Relaxed structures from a DFT study of Al on Ge's site at the 30° Shockley partial in Ge (Fd-3m)

They can include metastable forms and reference structures, such as a clean host or a free molecule. Learned potentials proposed many of the starting structures, and made any amorphous part.

The defect in the dipole's cell (AlGe575, charge -1), relaxed in r2SCAN:
576
Lattice="21.4749 -19.7064 0.976 20.3655 19.7064 -0.8394 0 0 16.0607" pbc="T T T"
Ge 12.514 9.424 -0.338
Ge 28.772 10.253 -0.28
Ge 17.226 6.144 -0.163
Ge 26.497 6.96 -0.188
Ge 26.473 9.41 -0.198
Ge 14.854 10.237 -0.216
Ge 14.875 12.707 -0.194
Ge 21.945 2.859 -0.053
Ge 17.281 3.686 -0.094
Ge 24.248 3.684 -0.079
Ge 24.19 6.138 -0.136
Ge 19.548 6.959 -0.134
Ge 19.525 9.418 -0.15
Ge 21.845 10.234 -0.145
Ge 21.85 12.693 -0.115
Ge 17.214 13.526 -0.126
Ge 24.167 13.513 -0.142
Ge 24.203 15.971 -0.075
Ge 17.269 15.99 -0.047
Ge 19.613 16.811 -0.023
Ge 19.747 -0.417 0.086
Ge 15.2 0.404 0.072
Ge 22.046 0.404 0.064
Ge 12.936 -0.43 0.153
Ge 12.97 -2.901 0.286
Ge 26.894 -2.865 0.268
Ge 29.322 -6.962 0.424
Ge 10.747 -6.302 0.46
Ge 31.648 -6.104 0.525
Ge 10.741 -3.896 0.459
Ge 31.673 -3.62 0.464
Ge 8.41 -7.022 0.584
Ge 6.14 -2.896 0.703
Ge 34.018 -2.82 0.822
Ge 6.203 -0.41 0.879
Ge 3.947 0.427 0.977
Ge 41.283 -0.422 1.112
Ge 38.994 0.411 1.175
Ge 4.231 2.886 1.203
Al 34.249 -0.392 1.33
Ge 6.601 3.686 1.282
Ge 6.647 6.153 1.368
Ge 34.565 3.746 1.494
Ge 34.582 6.187 1.539
Ge 8.996 6.939 1.58
Ge 11.346 10.272 1.641
Ge 32.253 2.968 1.738
Ge 13.713 6.137 1.746
Ge 29.961 7.009 1.674
Ge 29.944 9.448 1.695
Ge 9.6 -0.653 1.794
Ge 11.435 2.81 1.753
Ge 13.756 3.671 1.832
Ge 27.67 6.152 1.807
Ge 16.042 6.959 1.828
Ge 16.029 9.423 1.806
Ge 25.315 10.227 1.819
Ge 25.313 12.677 1.845
Ge 18.461 2.861 1.938
Ge 25.422 2.864 1.929
Ge 20.773 3.68 1.943
Ge 27.716 3.697 1.864
Ge 20.715 6.137 1.883
Ge 23.028 6.954 1.873
Ge 23.003 9.409 1.859
Ge 18.357 10.24 1.854
Ge 18.37 12.703 1.884
Ge 20.698 13.519 1.902
Ge 30.074 -0.372 2.045
Ge 25.555 0.408 2.021
Ge 20.748 15.979 1.975
Ge 23.072 16.807 1.957
Ge 16.288 -0.42 2.134
Ge 23.255 -0.418 2.061
Ge 11.75 0.383 2.133
Ge 18.588 0.407 2.091
Ge 18.759 -16.819 2.193
Ge 21.081 -15.988 2.173
Ge 21.137 -13.529 2.247
Ge 21.07 -3.691 2.208
Ge 16.422 -2.876 2.224
Ge 23.383 -2.873 2.213
Ge 16.521 -12.692 2.306
Ge 23.462 -12.71 2.263
Ge 16.524 -10.242 2.332
Ge 23.48 -10.248 2.296
Ge 18.835 -9.421 2.292
Ge 25.809 -9.434 2.343
Ge 18.813 -6.966 2.278
Ge 25.799 -6.969 2.323
Ge 14.173 -6.166 2.346
Ge 21.126 -6.147 2.267
Ge 14.129 -3.712 2.291
Ge 28.092 -3.679 2.319
Ge 28.126 -6.146 2.402
Ge 9.582 -3.01 2.433
Ge 30.407 -2.808 2.386
Ge 32.24 0.606 2.375
Ge 30.493 -10.281 2.51
Ge 11.897 -9.461 2.456
Ge 11.882 -7.023 2.48
Ge 32.842 -6.948 2.567
Ge 7.255 -6.217 2.612
Ge 7.276 -3.779 2.655
Ge 35.191 -6.155 2.78
Ge 35.213 -3.687 2.822
Ge 7.579 0.374 2.803
Ge 37.587 -2.879 2.941
Ge 2.829 -0.426 2.978
Ge 0.545 0.415 3.038
Ge 37.877 -0.418 3.192
Ge 35.621 0.419 3.247
Ge 7.801 2.822 3.271
Ge 35.706 2.884 3.461
Ge 10.177 6.08 3.624
Ge 33.431 7.009 3.564
Ge 10.172 3.583 3.686
Ge 31.103 3.89 3.696
Ge 31.092 6.295 3.698
Ge 12.512 6.939 3.726
Ge 12.515 9.423 3.678
Ge 28.79 10.236 3.734
Ge 26.508 6.966 3.823
Ge 26.479 9.417 3.816
Ge 14.853 10.241 3.801
Ge 14.871 12.713 3.823
Ge 14.951 2.854 3.884
Ge 28.875 2.889 3.871
Ge 17.274 3.678 3.923
Ge 24.256 3.682 3.933
Ge 17.219 6.138 3.853
Ge 24.202 6.138 3.877
Ge 19.542 6.956 3.881
Ge 19.524 9.416 3.863
Ge 21.845 10.235 3.869
Ge 21.858 12.695 3.897
Ge 17.21 13.524 3.895
Ge 24.177 13.514 3.87
Ge 24.224 15.973 3.933
Ge 28.884 0.417 4.018
Ge 21.953 2.861 3.961
Ge 17.256 15.988 3.969
Ge 19.599 16.809 3.998
Ge 19.797 -0.415 4.088
Ge 26.626 -0.416 4.092
Ge 15.075 0.401 4.121
Ge 22.095 0.406 4.066
Ge 22.217 -16.818 4.172
Ge 17.634 -15.974 4.227
Ge 24.557 -15.988 4.195
Ge 17.596 -3.696 4.232
Ge 24.561 -3.697 4.245
Ge 19.898 -2.87 4.204
Ge 12.768 -0.456 4.232
Ge 17.673 -13.521 4.293
Ge 24.619 -13.527 4.275
Ge 19.986 -12.7 4.265
Ge 26.959 -12.715 4.341
Ge 19.994 -10.243 4.296
Ge 15.367 -9.423 4.349
Ge 22.313 -9.426 4.299
Ge 15.346 -6.973 4.341
Ge 22.293 -6.968 4.285
Ge 24.614 -6.155 4.313
Ge 17.651 -6.15 4.287
Ge 12.972 -2.904 4.308
Ge 26.875 -2.864 4.284
Ge 13.068 -10.267 4.431
Ge 26.987 -10.245 4.365
Ge 29.337 -6.945 4.437
Ge 29.326 -9.43 4.487
Ge 10.7 -6.173 4.484
Ge 31.674 -6.084 4.532
Ge 10.683 -3.71 4.491
Ge 31.688 -3.586 4.464
Ge 8.406 -7.023 4.601
Ge 6.184 -2.925 4.708
Ge 6.401 -0.459 4.824
Ge 34.081 -2.835 4.85
Ge 4.099 0.407 4.94
Ge 32.3 0.643 4.921
Ge 34.456 -0.397 5.241
Ge 41.236 -0.426 5.177
Ge 38.955 0.412 5.246
Ge 4.255 2.876 5.206
Ge 6.616 3.678 5.277
Ge 6.658 6.149 5.372
Ge 34.586 3.782 5.477
Ge 32.29 2.992 5.605
Ge 34.589 6.215 5.551
Ge 9.003 6.94 5.589
Ge 29.953 7.02 5.743
Ge 29.942 9.456 5.741
Ge 11.347 10.276 5.654
Ge 11.405 2.792 5.783
Ge 13.702 6.123 5.766
Ge 27.661 6.158 5.83
Ge 16.035 6.949 5.844
Ge 16.027 9.415 5.818
Ge 25.313 10.223 5.835
Ge 30.265 -0.359 5.936
Ge 18.466 2.861 5.95
Ge 13.739 3.652 5.852
Ge 27.707 3.704 5.872
Ge 20.717 6.137 5.895
Ge 23.03 6.954 5.883
Ge 23.002 9.408 5.872
Ge 18.358 10.233 5.868
Ge 18.377 12.696 5.894
Ge 25.307 12.673 5.866
Ge 20.705 13.516 5.913
Ge 25.414 2.867 5.954
Ge 20.776 3.681 5.956
Ge 20.758 15.976 5.982
Ge 23.085 16.807 5.962
Ge 16.326 -0.422 6.099
Ge 23.219 -0.419 6.115
Ge 18.616 0.407 6.073
Ge 25.505 0.411 6.093
Ge 18.754 -16.818 6.216
Ge 21.078 -15.985 6.196
Ge 21.066 -3.692 6.227
Ge 16.427 -2.877 6.231
Ge 23.376 -2.874 6.232
Ge 21.133 -13.526 6.266
Ge 16.53 -12.683 6.315
Ge 23.459 -12.703 6.282
Ge 16.526 -10.234 6.347
Ge 23.482 -10.241 6.311
Ge 18.837 -9.418 6.309
Ge 18.811 -6.964 6.299
Ge 25.807 -6.96 6.336
Ge 21.123 -6.148 6.286
Ge 14.135 -3.715 6.312
Ge 28.105 -3.66 6.328
Ge 11.575 0.356 6.256
Ge 11.897 -9.464 6.443
Ge 25.813 -9.426 6.361
Ge 11.886 -7.028 6.442
Ge 14.178 -6.168 6.354
Ge 28.139 -6.132 6.413
Ge 30.437 -2.798 6.394
Ge 30.495 -10.279 6.524
Ge 32.837 -6.943 6.585
Ge 7.247 -6.224 6.633
Ge 9.548 -2.999 6.582
Ge 7.253 -3.787 6.704
Ge 35.183 -6.152 6.8
Ge 35.218 -3.679 6.882
Ge 2.906 -0.425 6.937
Ge 7.393 0.412 6.926
Ge 37.582 -2.881 6.967
Ge 0.623 0.415 7.009
Ge 37.739 -0.41 7.234
Ge 9.53 -0.647 7.258
Ge 35.431 0.448 7.348
Ge 7.765 2.846 7.305
Ge 35.653 2.914 7.472
Ge 10.168 6.085 7.643
Ge 33.432 7.015 7.582
Ge 10.155 3.59 7.707
Ge 31.159 3.703 7.694
Ge 31.138 6.165 7.701
Ge 12.506 6.94 7.741
Ge 12.515 9.424 7.691
Ge 26.495 6.962 7.843
Ge 26.472 9.412 7.833
Ge 14.855 10.237 7.811
Ge 28.771 10.255 7.752
Ge 14.878 12.708 7.832
Ge 14.966 2.852 7.896
Ge 28.871 2.894 7.877
Ge 17.282 3.684 7.936
Ge 17.227 6.141 7.866
Ge 24.189 6.139 7.896
Ge 19.548 6.958 7.896
Ge 19.526 9.417 7.88
Ge 21.846 10.234 7.885
Ge 21.852 12.692 7.915
Ge 17.219 13.519 7.902
Ge 24.168 13.513 7.888
Ge 29.072 0.445 7.958
Ge 21.944 2.86 7.979
Ge 24.247 3.685 7.952
Ge 17.277 15.982 7.979
Ge 24.204 15.97 7.954
Ge 19.619 16.808 8.006
Ge 19.745 -0.417 8.119
Ge 26.765 -0.41 8.066
Ge 15.201 0.404 8.103
Ge 22.042 0.404 8.099
Ge 22.236 -16.818 8.179
Ge 17.613 -15.985 8.245
Ge 24.574 -15.99 8.2
Ge 17.586 -3.693 8.25
Ge 19.889 -2.872 8.222
Ge 12.936 -0.43 8.183
Ge 17.66 -13.526 8.311
Ge 24.627 -13.528 8.282
Ge 19.978 -12.705 8.283
Ge 19.994 -10.245 8.312
Ge 22.314 -9.425 8.316
Ge 22.299 -6.966 8.299
Ge 17.639 -6.149 8.305
Ge 24.622 -6.149 8.327
Ge 24.569 -3.688 8.258
Ge 12.97 -2.901 8.316
Ge 26.891 -2.864 8.297
Ge 26.967 -12.723 8.35
Ge 26.989 -10.25 8.378
Ge 13.049 -10.245 8.449
Ge 15.361 -9.428 8.366
Ge 15.334 -6.978 8.36
Ge 29.326 -9.432 8.501
Ge 29.33 -6.946 8.454
Ge 10.747 -6.302 8.49
Ge 10.741 -3.896 8.489
Ge 31.668 -3.59 8.491
Ge 8.409 -7.021 8.616
Ge 31.665 -6.087 8.554
Ge 6.141 -2.896 8.733
Ge 34.042 -2.831 8.897
Ge 6.207 -0.41 8.909
Ge 3.953 0.427 9.007
Ge 41.297 -0.425 9.138
Ge 39.012 0.414 9.197
Ge 4.234 2.886 9.234
Ge 6.603 3.687 9.312
Ge 34.264 -0.382 9.367
Ge 6.649 6.155 9.399
Ge 34.566 3.768 9.526
Ge 34.583 6.207 9.57
Ge 8.998 6.94 9.61
Ge 29.959 7.011 9.707
Ge 29.943 9.45 9.728
Ge 11.348 10.271 9.669
Ge 9.602 -0.654 9.825
Ge 11.436 2.809 9.783
Ge 32.26 3 9.752
Ge 13.713 6.136 9.776
Ge 27.668 6.154 9.838
Ge 16.031 9.418 9.832
Ge 13.756 3.67 9.861
Ge 27.715 3.699 9.895
Ge 20.714 6.137 9.914
Ge 16.043 6.956 9.855
Ge 23.027 6.955 9.904
Ge 23.002 9.41 9.89
Ge 18.359 10.237 9.883
Ge 25.314 10.227 9.851
Ge 18.373 12.7 9.914
Ge 25.313 12.677 9.876
Ge 20.7 13.517 9.932
Ge 18.46 2.861 9.969
Ge 25.421 2.866 9.96
Ge 20.772 3.681 9.974
Ge 20.75 15.977 10.007
Ge 23.074 16.806 9.987
Ge 23.255 -0.417 10.094
Ge 30.095 -0.391 10.055
Ge 18.586 0.407 10.124
Ge 25.556 0.409 10.055
Ge 18.763 -16.819 10.222
Ge 21.086 -15.988 10.202
Ge 21.069 -3.69 10.239
Ge 23.382 -2.872 10.244
Ge 16.287 -0.42 10.165
Ge 11.751 0.382 10.163
Ge 21.137 -13.529 10.277
Ge 16.525 -12.688 10.336
Ge 23.464 -12.709 10.294
Ge 23.481 -10.247 10.326
Ge 18.836 -9.42 10.322
Ge 18.813 -6.965 10.309
Ge 21.126 -6.147 10.298
Ge 14.129 -3.711 10.322
Ge 28.088 -3.679 10.349
Ge 16.422 -2.876 10.255
Ge 16.524 -10.238 10.362
Ge 25.81 -9.433 10.374
Ge 25.8 -6.968 10.352
Ge 14.172 -6.165 10.377
Ge 28.129 -6.145 10.434
Ge 30.409 -2.82 10.429
Ge 32.247 0.642 10.391
Ge 30.494 -10.279 10.54
Ge 11.895 -9.458 10.488
Ge 11.881 -7.02 10.511
Ge 9.582 -3.01 10.464
Ge 32.843 -6.948 10.599
Ge 7.254 -6.217 10.643
Ge 7.276 -3.778 10.687
Ge 35.194 -6.163 10.806
Ge 7.58 0.374 10.834
Ge 35.235 -3.695 10.89
Ge 37.606 -2.894 10.973
Ge 2.835 -0.427 11.005
Ge 0.553 0.415 11.065
Ge 37.898 -0.435 11.198
Ge 35.638 0.396 11.282
Ge 7.801 2.822 11.302
Ge 35.697 2.882 11.479
Ge 33.43 7.013 11.598
Ge 10.173 3.583 11.716
Ge 31.106 3.881 11.732
Ge 10.177 6.079 11.654
Ge 31.094 6.288 11.726
Ge 12.515 9.421 11.708
Ge 12.511 6.937 11.755
Ge 26.478 9.418 11.847
Ge 14.855 10.234 11.826
Ge 28.789 10.237 11.767
Ge 14.95 2.854 11.915
Ge 28.875 2.888 11.901
Ge 17.218 6.139 11.884
Ge 24.201 6.139 11.908
Ge 19.541 6.957 11.912
Ge 26.507 6.967 11.855
Ge 19.524 9.417 11.895
Ge 21.845 10.236 11.9
Ge 14.874 12.702 11.851
Ge 21.857 12.695 11.929
Ge 17.211 13.519 11.925
Ge 24.177 13.514 11.901
Ge 28.917 0.416 12.042
Ge 21.953 2.862 11.991
Ge 17.273 3.679 11.954
Ge 24.256 3.683 11.965
Ge 17.259 15.982 12.013
Ge 24.223 15.974 11.965
Ge 19.601 16.807 12.029
Ge 19.796 -0.414 12.119
Ge 26.648 -0.414 12.115
Ge 22.094 0.407 12.097
Ge 22.22 -16.818 12.202
Ge 24.559 -15.988 12.225
Ge 19.898 -2.87 12.235
Ge 15.074 0.401 12.152
Ge 17.635 -15.984 12.257
Ge 17.67 -13.526 12.324
Ge 24.619 -13.527 12.305
Ge 19.985 -12.704 12.295
Ge 19.993 -10.245 12.326
Ge 22.312 -9.427 12.33
Ge 22.293 -6.969 12.315
Ge 24.615 -6.155 12.343
Ge 17.651 -6.149 12.318
Ge 17.595 -3.696 12.262
Ge 24.562 -3.696 12.275
Ge 12.971 -2.903 12.339
Ge 26.878 -2.864 12.317
Ge 12.767 -0.456 12.263
Ge 26.959 -12.716 12.371
Ge 26.987 -10.245 12.396
Ge 15.367 -9.422 12.38
Ge 15.345 -6.972 12.371
Ge 13.067 -10.263 12.462
Ge 29.326 -9.432 12.518
Ge 29.337 -6.947 12.469
Ge 10.699 -6.173 12.516
Ge 10.683 -3.71 12.522
Ge 31.694 -3.596 12.503
Ge 8.406 -7.022 12.633
Ge 31.675 -6.091 12.567
Ge 6.183 -2.925 12.739
Ge 34.087 -2.851 12.901
Ge 6.4 -0.458 12.855
Ge 4.097 0.406 12.972
Ge 32.334 0.627 12.959
Ge 41.235 -0.427 13.194
Ge 4.253 2.875 13.237
Ge 34.487 -0.416 13.274
Ge 38.955 0.411 13.271
Ge 6.615 3.677 13.307
Ge 6.656 6.147 13.403
Ge 34.592 3.776 13.513
Ge 32.298 2.982 13.639
Ge 34.591 6.211 13.578
Ge 9.002 6.937 13.619
Ge 11.344 10.27 13.684
Ge 11.404 2.792 13.814
Ge 13.701 6.124 13.797
Ge 29.957 7.014 13.774
Ge 16.026 9.416 13.849
Ge 29.943 9.451 13.77
Ge 13.738 3.653 13.883
Ge 27.709 3.702 13.904
Ge 20.716 6.138 13.926
Ge 27.663 6.156 13.86
Ge 16.034 6.951 13.874
Ge 23.029 6.954 13.914
Ge 23.001 9.408 13.903
Ge 18.357 10.234 13.899
Ge 25.313 10.224 13.866
Ge 18.375 12.697 13.929
Ge 25.306 12.673 13.897
Ge 20.703 13.518 13.944
Ge 30.282 -0.371 13.97
Ge 18.465 2.863 13.981
Ge 25.417 2.866 13.983
Ge 20.776 3.682 13.986
Ge 20.756 15.978 14.016
Ge 23.083 16.808 13.994
Ge 16.326 -0.421 14.129
Ge 23.227 -0.419 14.14
Ge 18.616 0.408 14.104
Ge 25.517 0.41 14.117
Ge 18.754 -16.819 14.25
Ge 21.077 -15.986 14.225
Ge 21.133 -13.527 14.297
Ge 16.531 -12.684 14.346
Ge 23.459 -12.704 14.312
Ge 23.481 -10.242 14.341
Ge 18.837 -9.419 14.339
Ge 18.812 -6.965 14.329
Ge 21.124 -6.148 14.316
Ge 14.135 -3.715 14.343
Ge 21.067 -3.691 14.257
Ge 16.427 -2.877 14.262
Ge 23.378 -2.873 14.262
Ge 11.574 0.356 14.287
Ge 16.526 -10.235 14.377
Ge 25.812 -9.427 14.391
Ge 25.807 -6.961 14.366
Ge 14.178 -6.168 14.385
Ge 28.138 -6.136 14.445
Ge 28.107 -3.663 14.359
Ge 30.443 -2.813 14.436
Ge 11.897 -9.465 14.475
Ge 11.886 -7.028 14.473
Ge 30.493 -10.284 14.555
Ge 32.835 -6.952 14.621
Ge 9.548 -2.999 14.613
Ge 7.247 -6.223 14.664
Ge 7.253 -3.786 14.735
Ge 35.186 -6.173 14.822
Ge 35.214 -3.715 14.929
Ge 37.571 -2.881 14.999
Ge 2.897 -0.424 14.966
Ge 0.609 0.414 15.04
Ge 7.392 0.412 14.958
Ge 37.74 -0.405 15.249
Ge 9.529 -0.647 15.289
Ge 7.764 2.846 15.336
Ge 35.446 0.434 15.389
Ge 35.67 2.897 15.492
Ge 33.435 7.008 15.614
Ge 10.154 3.59 15.738
Ge 31.168 3.691 15.738
Ge 10.167 6.085 15.674
Ge 31.143 6.155 15.731
Ge 12.505 6.94 15.772
Ge 14.966 2.853 15.926
Ge 28.875 2.892 15.907
Ge 29.078 0.444 15.993
Ge 26.77 -0.412 16.092
Ge 22.231 -16.819 16.21
Ge 24.569 -15.993 16.23
Ge 17.614 -15.977 16.276
Ge 17.664 -13.522 16.342
Ge 24.623 -13.532 16.313
Ge 19.98 -12.701 16.313
Ge 19.996 -10.243 16.342
Ge 22.315 -9.424 16.346
Ge 22.3 -6.965 16.329
Ge 17.64 -6.15 16.335
Ge 17.587 -3.694 16.28
Ge 24.571 -3.688 16.288
Ge 19.89 -2.872 16.252
Ge 26.963 -12.728 16.381
Ge 26.984 -10.258 16.409
Ge 15.361 -9.43 16.396
Ge 15.334 -6.979 16.39
Ge 24.623 -6.149 16.357
Ge 13.051 -10.251 16.479
Ge 29.318 -9.442 16.532
